Relaxed structures: Im-3m Na(110) on I-42d AgAlSe2(101)

3 cells of Na(110) on 1 of AgAlSe2(101), with [1-10] along [010]; the film is strained by +1.0% and −1.1% in the plane and +0.5% along its normal. The learned potential PET-MAD placed the film on the substrate, for up to three pairs of terminations. DFT then relaxed up to 6 Å on each side of the interface, with the rest of the substrate held and the rest of the film rigid, and the same atoms of each slab alone.

The interface (8 Ag, 8 Al, 12 Na and 16 Se atoms), relaxed in r2SCAN+rVV10:
44
Lattice="5.9761 0 0 2.9881 6.2045 0 0 0 43.2" pbc="T T F"
Se 3.868 2.917 6.605
Ag 5.735 1.438 7.201
Ag 5.642 4.197 7.978
Se 1.631 0.427 8.466
Al 3.069 2.38 8.749
Se 7.713 4.245 9.528
Al 2.989 6.187 10.173
Se 4.474 1.778 10.628
Ag 5.976 3.775 11.473
Se 4.264 5.686 12.128
Ag 2.988 1.392 12.783
Se 7.47 3.408 13.628
Al 2.988 5.214 14.092
Se 4.7 0.92 14.747
Al 5.976 2.831 15.402
Se 4.482 4.637 15.865
Ag 2.988 0.448 16.711
Se 1.276 2.359 17.366
Ag 2.988 4.27 18.02
Se 4.482 0.082 18.866
Al 5.976 1.887 19.33
Se 4.7 3.798 19.984
Al 5.976 5.709 20.639
Se 1.494 1.311 21.103
Ag 2.879 3.404 21.873
Se 7.271 5.349 22.606
Ag 6.181 0.928 23.395
Se 4.488 2.899 23.912
Al 5.975 4.671 24.483
Se 1.768 0.325 25.44
Al 3.306 2.262 25.95
Se 7.515 4.064 26.215
Na 6.14 1.937 27.409
Na 3.804 4.593 27.826
Na 6.585 6.187 27.976
Na 3.568 2.232 30.71
Na 0.586 0.172 30.91
Na 6.554 4.261 30.915
Na 3.531 0.155 33.892
Na 6.519 2.224 33.892
Na 3.531 4.292 33.892
Na 0.555 0.152 36.786
Na 3.543 2.22 36.786
Na 6.531 4.288 36.786

The slab of I-42d AgAlSe2(101) alone (8 Ag, 8 Al and 16 Se atoms), relaxed in r2SCAN+rVV10:
32
Lattice="5.9761 0 0 2.9881 6.2045 0 0 0 33.6" pbc="T T F"
Se 3.868 2.917 6.97
Ag 5.735 1.438 7.565
Ag 5.642 4.197 8.343
Se 1.631 0.427 8.83
Al 3.069 2.38 9.114
Se 7.713 4.245 9.893
Al 2.989 6.187 10.537
Se 4.474 1.778 10.992
Ag 5.976 3.775 11.838
Se 4.264 5.686 12.492
Ag 2.988 1.392 13.147
Se 7.47 3.408 13.993
Al 2.988 5.214 14.456
Se 4.7 0.92 15.111
Al 5.976 2.831 15.766
Se 4.482 4.637 16.23
Ag 2.988 0.448 17.075
Se 1.276 2.359 17.73
Ag 2.988 4.27 18.385
Se 4.482 0.082 19.23
Al 5.976 1.887 19.694
Se 4.7 3.798 20.349
Al 5.976 5.709 21.003
Se 1.494 1.311 21.467
Ag 2.996 3.313 22.374
Se 7.247 5.239 22.957
Ag 6.156 0.738 23.686
Se 4.63 2.83 24.386
Al 6.006 4.774 24.972
Al 2.616 2.463 25.519
Se 1.667 0.347 25.811
Se 7.557 4.182 26.631

The strained slab of Im-3m Na(110) alone (12 Na atoms), relaxed in r2SCAN+rVV10:
12
Lattice="5.9761 0 0 2.9881 6.2045 0 0 0 22.4" pbc="T T F"
Na 3.544 0.159 6.837
Na 6.532 2.227 6.837
Na 3.544 4.295 6.837
Na 0.545 0.163 9.73
Na 3.533 2.231 9.73
Na 6.521 4.299 9.73
Na 3.531 0.165 12.668
Na 6.519 2.233 12.668
Na 3.531 4.301 12.668
Na 0.555 0.161 15.563
Na 3.543 2.23 15.563
Na 6.531 4.298 15.563

The interface (8 Ag, 8 Al, 12 Na and 16 Se atoms), relaxed in r2SCAN+rVV10:
44
Lattice="5.9761 0 0 2.9881 6.2045 0 0 0 43.2" pbc="T T F"
Se 1.581 0.528 6.574
Se 7.633 4.367 7.398
Al 2.615 2.254 7.683
Al 3.016 6.144 8.234
Se 4.627 1.885 8.821
Ag 6.149 3.979 9.527
Se 4.255 5.691 10.254
Ag 3 1.404 10.841
Se 7.47 3.408 11.744
Al 2.988 5.214 12.208
Se 4.7 0.92 12.862
Al 5.976 2.831 13.517
Se 4.482 4.637 13.981
Ag 2.988 0.448 14.826
Se 1.276 2.359 15.481
Ag 2.988 4.27 16.136
Se 4.482 0.082 16.981
Al 5.976 1.887 17.445
Se 4.7 3.798 18.1
Al 5.976 5.709 18.754
Se 1.494 1.311 19.218
Ag 2.988 3.326 20.064
Se 7.252 5.237 20.718
Ag 6.004 0.909 21.374
Se 4.509 2.932 22.182
Al 6.012 4.73 22.692
Se 1.682 0.402 23.354
Al 3.03 2.289 23.946
Se 7.575 4.19 24.457
Ag 0.38 0.019 25.76
Se 4.229 1.743 25.922
Ag 5.246 4.245 25.855
Na 2.776 3.919 27.47
Na 2.829 0.076 27.776
Na 5.941 2.013 28.08
Na 3.069 6.044 30.809
Na 3.061 2.017 30.911
Na 6.091 4.073 30.881
Na 6.107 1.977 33.902
Na 3.119 4.045 33.902
Na 6.107 6.114 33.902
Na 3.131 1.974 36.797
Na 6.119 4.042 36.797
Na 3.131 6.11 36.797

The slab of I-42d AgAlSe2(101) alone (8 Ag, 8 Al and 16 Se atoms), relaxed in r2SCAN+rVV10:
32
Lattice="5.9761 0 0 2.9881 6.2045 0 0 0 33.6" pbc="T T F"
Se 1.581 0.528 6.967
Se 7.633 4.367 7.791
Al 2.615 2.254 8.075
Al 3.016 6.144 8.627
Se 4.627 1.885 9.214
Ag 6.149 3.979 9.919
Se 4.255 5.691 10.646
Ag 3 1.404 11.233
Se 7.47 3.408 12.136
Al 2.988 5.214 12.6
Se 4.7 0.92 13.255
Al 5.976 2.831 13.91
Se 4.482 4.637 14.373
Ag 2.988 0.448 15.219
Se 1.276 2.359 15.874
Ag 2.988 4.27 16.528
Se 4.482 0.082 17.374
Al 5.976 1.887 17.838
Se 4.7 3.798 18.492
Al 5.976 5.709 19.147
Se 1.494 1.311 19.611
Ag 2.988 3.326 20.456
Se 7.252 5.237 21.111
Ag 6.009 0.915 21.788
Se 4.48 2.918 22.612
Al 5.982 4.716 23.064
Se 1.748 0.45 23.74
Al 3.076 2.324 24.493
Se 7.613 4.269 24.773
Ag 5.657 0.48 25.295
Ag 5.782 3.232 26.069
Se 3.873 1.794 26.635
